Relaxed structures from a DFT study of these cases:
- an O vacancy with added 2 H near the interface of amorphous HfO2 on monolayer WSe2
- an O vacancy near the interface of amorphous HfO2 on monolayer WSe2

They can include metastable forms and reference structures, such as a clean host or a free molecule. Learned potentials proposed many of the starting structures, and made any amorphous part.

A periodic cell (H10Hf50O103Se32W16, charge +2), relaxed in r2SCAN+rVV10:
211
Lattice="13.1978 0 0 0 11.4296 0 0 0 20.1295" pbc="T T T"
Se 6.94 3.5 1.535
Se 8.608 6.394 1.542
Se 1.965 0.639 1.622
Se 8.618 0.649 1.568
Se 5.276 0.67 1.6
Se 11.904 0.65 1.604
Se 0.336 3.499 1.592
Se 3.6 3.47 1.601
Se 10.28 3.497 1.565
Se 1.968 6.375 1.598
Se 5.246 6.37 1.554
Se 11.91 6.363 1.585
Se 0.337 9.226 1.601
Se 10.269 9.239 1.587
Se 3.6 9.265 1.607
Se 6.97 9.254 1.573
W 5.293 2.582 3.244
W 8.608 2.565 3.211
W 3.61 5.398 3.229
W 6.945 5.419 3.179
W 10.251 5.41 3.22
W 5.281 8.3 3.204
W 8.607 8.289 3.232
W 6.958 11.154 3.241
W 1.966 2.541 3.282
W 11.889 2.554 3.267
W 0.325 5.406 3.26
W 1.985 8.28 3.271
W 11.894 8.262 3.263
W 0.333 11.118 3.292
W 3.632 11.14 3.283
W 10.25 11.135 3.263
Se 5.285 6.372 4.815
Se 5.316 0.692 4.929
Se 8.594 0.681 4.912
Se 11.882 0.658 4.946
Se 0.319 3.519 4.941
Se 3.622 3.511 4.912
Se 6.978 3.538 4.854
Se 10.227 3.523 4.905
Se 1.972 6.359 4.904
Se 8.582 6.358 4.854
Se 11.871 6.355 4.927
Se 3.658 9.217 4.926
Se 6.937 9.23 4.887
Se 10.24 9.222 4.928
Se 1.984 0.642 4.96
Se 0.335 9.207 4.951
H 5.692 6.764 6.968
H 2.701 5.721 7.18
O 5.456 3.499 7.268
H 8.486 6.955 7.253
H 0.3 0.4 7.545
O 1.06 2.164 7.734
O 3.419 6.108 7.702
H 6.335 10.273 7.685
O 6.018 6.427 7.818
O 0.015 10.941 7.811
H 9.72 11.422 7.765
O 11.188 2.442 7.896
O 8.398 7.653 7.921
Hf 5.796 1.819 8.181
O 2.732 9.42 8.178
O 6.167 10.949 8.365
O 4.063 0.932 8.469
Hf 12.845 3.304 8.542
O -0.001 5.179 8.464
O 0.998 7.738 8.594
O 9.409 0.21 8.653
Hf 4.948 4.81 8.691
O 10.694 6.373 9.003
O 11.894 8.667 8.958
Hf 2.925 7.518 9.126
Hf 2.378 1.914 9.156
O 3.125 3.821 9.162
Hf 9.953 8.234 9.242
Hf 0.609 9.714 9.166
O 4.956 8.564 9.293
Hf 3.984 10.415 9.283
Hf 6.795 7.526 9.399
Hf 10.161 2.089 9.498
O 8.862 3.701 9.51
Hf 12.711 6.751 9.594
O 5.653 3.107 9.732
O 8.044 9.227 9.688
Hf 7.751 11.301 9.849
O 2.078 11.394 9.799
O 6.501 5.587 10.083
O 0.803 2.865 10.235
O 4.05 6.068 10.226
O 11.416 3.611 10.344
O 11.516 1.113 10.631
Hf 9.927 5.188 10.567
O 1.626 6.282 10.641
O 2.307 9.064 10.623
O 8.841 7.066 10.68
O 8.638 1.328 10.939
Hf 7.337 3.149 10.856
Hf 2.381 4.403 11.024
O 10.303 9.324 11.05
O 13.157 10.58 11.033
O 3.184 2.072 11.17
O 13.096 8.051 11.253
O 4.339 10.774 11.33
O 11.545 6.083 11.404
O 6.385 7.865 11.528
O 7.157 10.502 11.655
Hf 12.671 2.606 11.91
Hf 5.292 6.025 11.854
Hf 11.374 10.925 11.877
Hf 1.818 11.031 11.86
O 8.867 4.26 12.011
Hf 8.466 8.72 12.021
O 6.417 1.777 12.159
Hf 1.742 7.781 12.155
Hf 4.465 1.304 12.441
O 0.903 4.195 12.396
O 6.363 4.357 12.372
O 3.782 4.689 12.388
O 3.818 7.835 12.49
Hf 5.295 9.35 12.614
O 0.864 1.247 12.687
Hf 11.754 7.559 12.763
O 9.414 10.669 13.049
O 11.464 1.164 13.113
Hf 7.708 0.453 13.188
O 1.383 9.536 13.191
O 9.777 7.871 13.326
O 3.06 0.154 13.401
O 11.823 3.718 13.376
O 0.487 7.088 13.629
O 11.869 9.585 13.582
O 5.681 11.288 13.638
O 8.598 2.208 13.747
O 7.171 8.901 13.675
Hf 7.842 4.188 13.817
O 3.764 2.482 13.995
O 5.254 6.273 14.009
O 7.969 6.179 14.057
Hf 0.144 5.031 14.202
O 11.526 6.156 14.252
Hf 10.557 2.458 14.363
Hf 1.955 1.53 14.509
Hf 4.284 4.378 14.451
O 2.642 5.599 14.581
O 4.819 8.99 14.632
O 0.742 3.111 14.877
O 6.256 3.831 15.011
Hf 10.115 10.187 14.98
O 9.582 4.26 15.107
Hf 9.747 6.456 15.136
Hf 6.651 7.499 15.069
Hf 0.342 9.473 15.058
Hf 3.475 7.302 15.247
O 7.795 11.24 15.159
O 10.104 0.791 15.508
O 1.282 11.253 15.479
Hf 5.657 10.703 15.591
O 2.027 8.599 15.779
O 10.158 8.368 15.873
O 11.938 10.468 15.934
O 11.546 2.639 16.178
O 0.038 5.186 16.216
O 7.981 6.819 16.409
O 5.19 7.046 16.358
O 2.339 2.088 16.515
O 4.246 4.008 16.532
O 6.142 1.12 16.625
O 6.677 9.302 16.61
O 4.054 11.078 16.826
O 8.175 2.875 16.897
O 12.829 8.092 16.851
Hf 8.346 0.81 16.974
Hf 0.295 3.217 16.956
Hf 6.229 3.401 17.032
O 10.252 5.822 17.068
O 2.946 6.6 17.066
O 9.656 10.569 17.181
Hf 11.432 0.596 17.257
Hf 10.124 3.736 17.335
Hf 1.994 0.161 17.461
O 0.13 1.193 17.656
Hf 1.694 8.029 17.843
Hf 10.836 8.844 17.79
Hf 12.394 6.106 17.94
O 6.465 5.139 18.007
O 9.994 1.699 18.1
Hf 3.267 3.127 18.123
O 11.936 4.108 18.236
Hf 4.744 6.48 18.209
Hf 8.161 6.426 18.316
O 1.406 9.966 18.343
Hf 5.14 0.505 18.438
O 1.465 3.758 18.429
O 7.352 0.034 18.558
O 5.289 2.587 18.631
O 8.879 8.344 18.578
Hf 7.101 9.417 18.571
O 11.792 10.476 18.689
O 3.176 1.135 18.821
O 0.82 6.643 18.887
O 6.462 7.482 18.898
O 3.622 8.103 18.89
H 12.736 10.343 18.91
O 9.021 4.6 18.956
O 11.27 7.374 18.962
H 4.123 8.929 19.142
O 3.665 4.986 19.151
O 5.28 10.088 19.162
H 2.745 5.291 19.285
H 8.507 4.017 19.534

A periodic cell (H10Hf50O103Se32W16, charge +2), relaxed in r2SCAN+rVV10:
211
Lattice="13.1978 0 0 0 11.4296 0 0 0 20.1295" pbc="T T T"
Se 6.946 3.487 1.528
Se 5.253 6.357 1.544
Se 8.614 6.382 1.532
Se 1.971 0.628 1.614
Se 8.625 0.638 1.556
Se 11.912 0.641 1.595
Se 5.282 0.658 1.589
Se 0.342 3.488 1.583
Se 3.607 3.457 1.593
Se 10.285 3.486 1.559
Se 1.976 6.362 1.592
Se 11.916 6.351 1.577
Se 0.344 9.215 1.593
Se 6.976 9.242 1.557
Se 10.277 9.228 1.575
Se 3.606 9.254 1.598
W 5.299 2.567 3.236
W 8.614 2.55 3.204
W 3.618 5.384 3.221
W 6.951 5.407 3.171
W 10.256 5.401 3.211
W 5.289 8.288 3.192
W 8.612 8.277 3.218
W 6.966 11.14 3.228
W 1.972 2.53 3.273
W 11.896 2.543 3.259
W 0.332 5.394 3.251
W 1.992 8.268 3.262
W 11.9 8.251 3.252
W 0.34 11.107 3.283
W 3.639 11.129 3.274
W 10.256 11.124 3.25
Se 6.983 3.524 4.846
Se 5.292 6.361 4.805
Se 8.587 6.351 4.847
Se 11.886 0.646 4.936
Se 5.325 0.673 4.918
Se 8.601 0.664 4.902
Se 0.325 3.509 4.932
Se 3.63 3.496 4.905
Se 10.231 3.512 4.895
Se 1.98 6.347 4.895
Se 11.877 6.345 4.917
Se 0.341 9.196 4.941
Se 3.666 9.206 4.916
Se 6.945 9.218 4.873
Se 10.244 9.211 4.915
Se 1.991 0.631 4.952
H 5.7 6.799 6.954
H 2.7 5.789 7.172
H 8.489 7.04 7.231
O 5.47 3.539 7.27
H 0.289 0.434 7.516
O 0.976 2.178 7.737
O 3.422 6.151 7.707
O 6.021 6.457 7.804
O 0.04 10.964 7.783
H 9.681 11.361 7.818
O 11.103 2.454 7.918
O 8.42 7.68 7.955
Hf 5.767 1.847 8.21
O 2.771 9.446 8.19
O 3.946 0.981 8.304
H 8.648 3.935 8.435
O 13.164 5.18 8.477
Hf 12.784 3.313 8.565
O 1.02 7.764 8.578
Hf 4.92 4.841 8.67
O 9.535 0.005 8.772
O 6.012 11.153 8.805
O 10.719 6.383 9.048
O 11.919 8.68 8.967
Hf 2.344 1.924 9.12
O 3.094 3.834 9.139
Hf 2.954 7.58 9.136
Hf 0.65 9.751 9.137
Hf 9.984 8.26 9.268
O 4.949 8.57 9.325
Hf 4.048 10.506 9.26
O 8.861 3.811 9.37
Hf 6.774 7.571 9.39
Hf 10.173 1.963 9.537
Hf 12.763 6.784 9.598
O 5.589 3.107 9.751
O 8.079 9.221 9.755
Hf 7.705 11.277 9.817
O 2.082 11.409 9.796
O 6.477 5.622 10.056
O 0.775 2.902 10.238
O 4.016 6.06 10.235
O 11.352 3.565 10.379
O 11.569 1.067 10.592
Hf 10.005 5.256 10.645
O 1.589 6.284 10.647
O 2.27 9.056 10.645
O 8.894 7.068 10.738
Hf 7.295 3.101 10.854
O 8.637 1.35 10.953
Hf 2.372 4.417 11.005
O 13.184 10.564 11.029
O 3.174 2.062 11.145
O 10.352 9.293 11.094
O 13.081 8.047 11.29
O 4.284 10.779 11.349
O 11.596 6.056 11.467
O 6.393 7.866 11.534
O 7.153 10.503 11.661
Hf 5.281 6.031 11.836
Hf 12.69 2.616 11.925
O 8.839 4.186 11.902
Hf 11.418 10.902 11.89
Hf 1.846 11.011 11.851
Hf 8.469 8.733 12.036
O 6.392 1.735 12.082
Hf 1.736 7.776 12.169
O 6.344 4.339 12.344
Hf 4.434 1.312 12.443
O 0.908 4.196 12.411
O 3.773 4.688 12.38
O 3.823 7.831 12.471
Hf 5.289 9.356 12.599
O 0.858 1.234 12.686
Hf 11.757 7.585 12.799
O 9.413 10.667 13.04
O 11.44 1.184 13.074
Hf 7.711 0.445 13.179
O 1.399 9.532 13.207
O 3.054 0.16 13.417
O 11.821 3.723 13.387
O 9.782 7.909 13.376
O 11.885 9.603 13.591
O 5.679 11.303 13.635
O 8.574 2.212 13.73
O 0.477 7.122 13.675
O 7.168 8.913 13.678
Hf 7.833 4.191 13.777
O 3.747 2.492 13.99
O 7.974 6.18 14.011
O 5.254 6.268 13.996
Hf 0.141 5.037 14.21
O 11.52 6.156 14.262
Hf 10.543 2.459 14.355
Hf 4.275 4.387 14.437
Hf 1.941 1.526 14.511
O 2.634 5.611 14.571
O 4.813 8.99 14.617
O 0.734 3.114 14.881
O 6.265 3.832 14.981
Hf 6.644 7.496 15.048
Hf 10.102 10.163 14.981
O 9.567 4.263 15.067
Hf 9.736 6.449 15.135
Hf 0.353 9.461 15.072
O 7.804 11.23 15.149
Hf 3.471 7.308 15.251
O 10.114 0.779 15.487
O 1.272 11.251 15.486
Hf 5.655 10.699 15.581
O 2.045 8.614 15.803
O 10.171 8.351 15.893
O 11.93 10.441 15.946
O 11.536 2.64 16.172
O 0.034 5.185 16.22
O 5.188 7.048 16.347
O 7.971 6.812 16.383
O 2.338 2.084 16.513
O 4.252 4.006 16.515
O 6.147 1.114 16.61
O 6.676 9.296 16.598
O 4.056 11.077 16.82
O 8.182 2.867 16.878
O 12.845 8.083 16.861
Hf 8.346 0.801 16.964
Hf 0.292 3.213 16.959
Hf 6.235 3.394 17.009
O 10.221 5.802 17.071
O 2.946 6.594 17.065
Hf 11.434 0.589 17.243
O 9.65 10.562 17.169
Hf 10.123 3.722 17.347
Hf 1.999 0.157 17.463
O 0.127 1.191 17.651
Hf 10.841 8.845 17.794
Hf 12.401 6.104 17.946
Hf 1.703 8.026 17.858
O 6.474 5.132 17.981
O 9.993 1.684 18.092
Hf 3.273 3.124 18.111
O 11.935 4.102 18.237
Hf 4.754 6.471 18.2
Hf 8.173 6.414 18.295
Hf 5.146 0.501 18.431
O 1.471 3.759 18.421
O 1.414 9.965 18.351
O 7.351 0.028 18.547
O 5.297 2.585 18.609
O 8.882 8.335 18.563
Hf 7.102 9.407 18.561
O 11.784 10.484 18.693
O 3.183 1.136 18.816
O 0.822 6.636 18.896
O 6.47 7.471 18.881
O 3.634 8.093 18.889
H 12.725 10.358 18.929
O 9.011 4.583 18.959
O 11.263 7.362 18.955
O 3.679 4.977 19.142
H 4.137 8.921 19.137
O 5.282 10.08 19.148
H 2.761 5.283 19.291
H 8.492 4.011 19.542

A periodic cell (H10Hf50O103Se32W16, charge +4), relaxed in HSE06+D3(BJ):
211
Lattice="13.1978 0 0 0 11.4296 0 0 0 20.1295" pbc="T T T"
Se 2.059 0.678 1.612
Se 5.364 0.715 1.619
Se 8.696 0.683 1.552
Se 11.993 0.692 1.592
Se 0.429 3.541 1.59
Se 3.696 3.525 1.617
Se 7.017 3.539 1.572
Se 10.38 3.53 1.579
Se 2.078 6.407 1.622
Se 5.337 6.402 1.587
Se 8.687 6.43 1.563
Se 11.996 6.394 1.587
Se 0.435 9.258 1.598
Se 3.691 9.295 1.616
Se 7.047 9.284 1.588
Se 10.35 9.266 1.577
W 5.375 2.623 3.248
W 8.705 2.586 3.197
W 0.42 5.443 3.249
W 10.332 5.449 3.213
W 7.037 5.462 3.196
W 5.369 8.336 3.211
W 8.693 8.321 3.222
W 11.98 8.301 3.239
W 7.055 11.19 3.232
W 10.33 11.168 3.227
W 2.051 2.578 3.261
W 11.988 2.593 3.255
W 3.707 5.439 3.251
W 2.078 8.317 3.264
W 0.425 11.156 3.26
W 3.712 11.177 3.269
Se 7.088 3.56 4.833
Se 5.385 6.419 4.827
Se 2.063 0.679 4.923
Se 5.4 0.721 4.902
Se 8.699 0.708 4.88
Se 11.962 0.682 4.893
Se 3.69 3.536 4.888
Se 0.415 3.554 4.917
Se 10.319 3.555 4.876
Se 2.054 6.405 4.891
Se 8.678 6.406 4.856
Se 11.96 6.396 4.892
Se 0.417 9.247 4.907
Se 3.742 9.264 4.898
Se 7.032 9.271 4.867
Se 10.33 9.264 4.887
H 6.014 6.59 6.944
H 2.886 5.31 6.989
O 5.485 3.602 7.161
H 12.458 10.792 7.159
H 8.317 7.196 7.345
O 3.422 5.777 7.638
H 0.304 0.423 7.749
Hf 5.709 1.741 7.758
O 0.898 1.928 7.849
O 13.119 10.927 7.848
O 6.089 6.434 7.898
O 10.937 2.342 8.019
O 3.525 8.96 7.981
O 8.285 7.813 8.085
O 7.257 0.669 8.185
O 4.056 0.756 8.377
H 8.719 4.047 8.416
O 0.868 7.763 8.423
O 13.105 4.951 8.546
Hf 12.673 3.071 8.663
Hf 4.999 4.727 8.666
Hf 2.801 7.349 8.79
O 11.777 8.664 8.9
O 10.606 6.294 8.974
Hf 2.399 1.846 9.139
O 3.212 3.738 9.313
O 5.838 9.744 9.252
Hf 3.848 10.319 9.328
O 8.786 3.836 9.352
Hf 12.636 6.648 9.437
Hf 6.53 7.884 9.369
Hf 9.913 8.159 9.403
Hf 0.386 9.557 9.446
O 5.731 2.747 9.493
O 1.92 11.291 9.641
Hf 10.065 1.93 9.688
O 4.515 6.899 9.877
Hf 7.718 11.135 9.871
O 8.206 9.152 10.012
O 9.787 11.252 9.97
O 6.301 5.21 10.205
O 0.808 2.829 10.273
O 2.334 8.966 10.27
O 11.798 1.244 10.465
O 11.258 3.566 10.457
O 1.766 6.238 10.458
O 8.195 1.587 10.636
Hf 9.944 5.214 10.648
Hf 7.03 3.332 10.93
O 8.972 6.981 10.949
Hf 2.149 4.367 11.021
O 13.192 8.082 10.979
O 3.006 1.693 11.143
O 13.083 10.62 11.101
O 11.653 6.117 11.288
O 10.538 8.966 11.281
O 4.173 10.696 11.386
O 6.399 7.911 11.477
Hf 11.142 11.016 11.636
O 7.043 10.563 11.724
Hf 5.214 6.151 11.818
Hf 1.774 11.297 11.821
O 8.685 4.201 11.864
Hf 12.591 2.62 11.959
Hf 1.813 7.801 11.982
O 3.675 4.892 12.109
Hf 8.466 8.722 12.158
O 6.319 1.878 12.261
O 3.822 7.862 12.382
Hf 4.434 1.253 12.485
O 0.801 4.222 12.452
O 6.141 4.411 12.559
Hf 11.727 7.673 12.654
Hf 5.258 9.378 12.665
O 0.746 1.301 12.797
O 11.203 1.26 12.868
O 1.529 9.59 12.97
O 9.353 10.638 12.962
Hf 7.639 0.454 13.265
O 2.976 0.267 13.45
O 0.522 7.041 13.352
O 11.826 3.676 13.492
O 11.968 9.609 13.504
O 9.79 8.094 13.602
O 8.55 2.183 13.744
O 7.085 8.91 13.701
O 5.573 11.311 13.666
O 3.728 2.646 13.83
Hf 7.848 4.198 13.786
O 5.255 6.381 13.94
O 7.962 6.214 14.094
O 11.5 6.252 14.123
Hf 0.021 5.09 14.246
Hf 10.48 2.445 14.425
Hf 4.46 4.445 14.407
Hf 1.984 1.715 14.555
O 2.767 5.578 14.582
O 4.694 9.024 14.647
O 9.62 4.312 14.7
Hf 0.534 9.711 14.801
Hf 10.318 9.927 14.914
O 0.703 3.218 14.999
O 6.366 3.842 15.071
Hf 6.662 7.531 15.142
Hf 9.728 6.361 15.189
O 7.672 11.244 15.16
Hf 3.409 7.301 15.289
O 10.193 0.624 15.388
O 1.388 11.361 15.445
Hf 5.581 10.709 15.643
O 1.763 8.485 15.749
O 12.115 10.357 15.866
O 10.46 8.183 16.001
O 11.392 2.62 16.294
O 13.009 5.247 16.311
O 5.162 6.961 16.323
O 8.096 7.077 16.438
O 2.475 2.076 16.477
O 4.362 4.021 16.489
O 6.557 9.293 16.645
O 6.13 1.081 16.684
O 8.28 2.724 16.887
O 4.039 11.058 16.908
Hf 8.364 0.651 16.959
Hf 0.176 3.234 17.022
O 9.806 5.335 16.994
O 9.749 10.405 17.021
Hf 11.465 0.467 17.15
Hf 6.342 3.399 17.068
O 2.909 6.666 17.099
Hf 2.042 0.188 17.481
O 12.722 7.963 17.485
O 0.136 1.187 17.559
Hf 10.076 3.474 17.816
O 6.622 5.152 17.926
Hf 10.778 8.742 17.92
Hf 1.625 7.997 17.961
Hf 3.317 3.168 18.059
O 10.005 1.411 18.168
Hf 12.432 6.04 18.187
Hf 4.824 6.463 18.213
O 1.49 3.775 18.339
Hf 8.423 6.422 18.323
O 1.466 9.97 18.331
O 11.93 4.01 18.42
Hf 5.163 0.532 18.496
O 7.385 11.379 18.548
O 5.319 2.621 18.634
Hf 6.995 9.345 18.634
O 8.837 8.458 18.713
O 11.817 10.42 18.656
O 3.194 1.2 18.82
O 10.689 6.881 18.777
H 12.77 10.281 18.813
O 6.5 7.406 18.922
O 3.652 8.05 18.93
O 3.704 4.991 19.131
O 0.883 6.551 19.093
O 8.915 4.487 19.222
H 4.095 8.878 19.223
H 2.799 5.322 19.284
O 5.252 10.134 19.262
H 8.263 4.087 19.812

A periodic cell (H10Hf50O103Se32W16, charge +2), relaxed in HSE06+D3(BJ):
211
Lattice="13.1978 0 0 0 11.4296 0 0 0 20.1295" pbc="T T T"
Se 6.937 3.503 1.545
Se 8.609 6.392 1.546
Se 1.985 0.634 1.626
Se 8.623 0.645 1.556
Se 11.921 0.646 1.594
Se 5.278 0.672 1.619
Se 0.353 3.502 1.581
Se 3.615 3.48 1.61
Se 10.287 3.5 1.565
Se 1.985 6.375 1.609
Se 5.254 6.367 1.577
Se 11.92 6.368 1.571
Se 0.356 9.224 1.601
Se 10.277 9.236 1.582
Se 3.609 9.263 1.626
Se 6.965 9.251 1.583
W 11.912 2.548 3.238
W 5.299 2.585 3.242
W 8.607 2.554 3.189
W 0.334 5.406 3.242
W 3.624 5.399 3.236
W 6.955 5.419 3.182
W 10.26 5.426 3.2
W 5.289 8.296 3.209
W 8.613 8.287 3.213
W 11.905 8.262 3.24
W 10.259 11.136 3.237
W 6.972 11.152 3.228
W 1.976 2.543 3.263
W 1.995 8.277 3.268
W 0.346 11.116 3.276
W 3.64 11.138 3.288
Se 6.991 3.531 4.835
Se 10.236 3.522 4.838
Se 5.305 6.375 4.82
Se 8.597 6.369 4.836
Se 1.987 0.648 4.934
Se 5.339 0.69 4.909
Se 8.611 0.675 4.877
Se 11.892 0.653 4.906
Se 0.331 3.516 4.906
Se 3.621 3.506 4.889
Se 1.977 6.355 4.888
Se 11.883 6.36 4.892
Se 0.339 9.206 4.92
Se 3.663 9.215 4.915
Se 6.954 9.232 4.862
Se 10.251 9.224 4.887
H 10.502 2.857 7.035
H 2.939 5.811 7.03
H 5.884 6.658 7.043
O 5.348 3.456 7.205
H 8.506 7.063 7.303
H 0.431 0.334 7.499
O 3.567 6.103 7.7
O 0.183 10.85 7.694
O 0.987 2.097 7.784
O 10.898 2.479 7.835
O 6.184 6.308 7.892
Hf 5.836 1.741 7.961
O 8.435 7.725 8
O 4.02 0.949 8.227
O 2.851 9.384 8.204
H 7.935 1.341 8.356
O 1.073 7.656 8.55
O 13.107 4.981 8.566
Hf 12.765 3.117 8.672
Hf 5.005 4.731 8.708
O 11.974 8.635 8.925
O 6.09 11.212 8.882
O 10.723 6.378 9.035
Hf 2.434 1.887 9.115
Hf 3.019 7.518 9.113
Hf 0.707 9.647 9.091
O 3.217 3.792 9.169
Hf 10.052 8.233 9.302
O 5.074 8.564 9.313
Hf 4.119 10.462 9.282
Hf 6.866 7.481 9.479
O 5.884 2.873 9.586
O 8.818 3.766 9.58
Hf 12.778 6.693 9.582
Hf 10.001 2.058 9.65
O 8.162 9.219 9.841
O 9.873 11.32 9.76
O 2.161 11.39 9.81
Hf 7.788 11.203 9.907
O 11.907 1.346 10.141
O 0.892 2.922 10.238
O 6.524 5.441 10.185
O 4.153 6.089 10.187
O 11.286 3.596 10.384
Hf 9.933 5.212 10.616
O 1.695 6.226 10.603
O 2.295 9.018 10.623
O 8.829 7.041 10.716
O 8.368 1.541 10.899
O 13.11 10.553 10.903
Hf 7.269 3.398 10.986
Hf 2.402 4.356 11.021
O 3.233 2.108 11.115
O 13.161 7.985 11.211
O 10.523 9.008 11.21
O 4.336 10.753 11.34
Hf 11.238 11.072 11.305
O 11.589 6.057 11.397
O 6.433 7.85 11.568
O 7.107 10.526 11.682
Hf 12.727 2.612 11.836
Hf 5.256 6.083 11.915
Hf 1.751 10.941 11.853
O 8.846 4.332 12.098
Hf 1.767 7.714 12.146
Hf 8.502 8.756 12.09
O 6.342 1.891 12.261
Hf 4.426 1.285 12.44
O 0.924 4.183 12.395
O 3.793 4.705 12.383
O 11.193 1.289 12.546
O 6.34 4.444 12.53
O 3.875 7.801 12.456
Hf 5.313 9.362 12.618
O 0.76 1.179 12.668
Hf 11.754 7.618 12.695
O 9.372 10.643 12.904
Hf 7.657 0.498 13.207
O 1.422 9.447 13.171
O 2.979 0.16 13.349
O 11.826 3.669 13.333
O 9.786 8.04 13.516
O 0.475 7.024 13.577
O 5.62 11.289 13.628
O 7.191 8.938 13.7
O 11.991 9.463 13.721
O 8.606 2.222 13.758
Hf 7.86 4.197 13.937
O 3.708 2.47 13.98
Hf 0.062 5.008 14.146
O 8.003 6.194 14.132
O 5.267 6.3 14.074
Hf 10.572 2.381 14.228
O 11.462 6.16 14.163
Hf 4.296 4.348 14.445
Hf 1.892 1.503 14.494
O 2.715 5.598 14.589
O 4.859 8.991 14.627
O 0.681 3.067 14.842
Hf 10.311 9.954 14.793
O 10.554 0.554 15.083
O 6.253 3.828 15.076
O 9.611 4.213 15.135
Hf 6.659 7.54 15.098
Hf 0.396 9.326 15.142
O 7.665 0.017 15.16
Hf 9.77 6.452 15.19
Hf 3.542 7.286 15.273
O 1.22 11.227 15.459
Hf 5.601 10.75 15.599
O 2.209 8.662 15.791
O 10.219 8.282 15.989
O 11.475 2.588 16.11
O 13.165 5.122 16.138
O 11.97 10.152 16.165
O 5.228 7.111 16.428
O 2.298 2.055 16.485
O 4.229 3.975 16.535
O 7.967 6.895 16.461
O 6.644 9.399 16.648
O 6.05 1.122 16.726
O 13.148 7.845 16.666
O 4.004 11.081 16.839
O 8.108 2.842 16.915
Hf 0.22 3.19 16.92
O 9.576 10.636 16.95
Hf 11.408 0.55 17.047
Hf 8.233 0.763 17.061
Hf 6.179 3.371 17.085
O 10.162 5.793 17.113
O 2.984 6.558 17.074
Hf 10.088 3.699 17.287
Hf 1.921 0.125 17.429
O 0.064 1.158 17.587
Hf 12.42 6.152 17.838
Hf 1.726 7.979 17.839
O 9.952 1.621 17.942
Hf 10.617 8.969 17.865
O 6.463 5.126 18.028
Hf 3.194 3.106 18.094
O 11.9 4.111 18.146
Hf 4.73 6.435 18.235
Hf 8.141 6.403 18.331
O 1.381 9.914 18.295
O 1.401 3.736 18.381
Hf 5.033 0.504 18.48
O 7.293 0.01 18.643
Hf 6.962 9.393 18.626
O 5.2 2.579 18.68
O 8.802 8.403 18.659
O 11.541 10.62 18.749
O 3.085 1.125 18.811
O 11.337 7.482 18.83
O 0.802 6.602 18.879
O 8.989 4.563 18.955
O 6.439 7.444 18.951
O 3.623 8.025 18.97
H 12.447 10.491 19.059
O 3.607 4.948 19.156
H 4.097 8.863 19.2
O 5.18 10.084 19.212
H 2.694 5.27 19.262
H 8.47 3.99 19.528
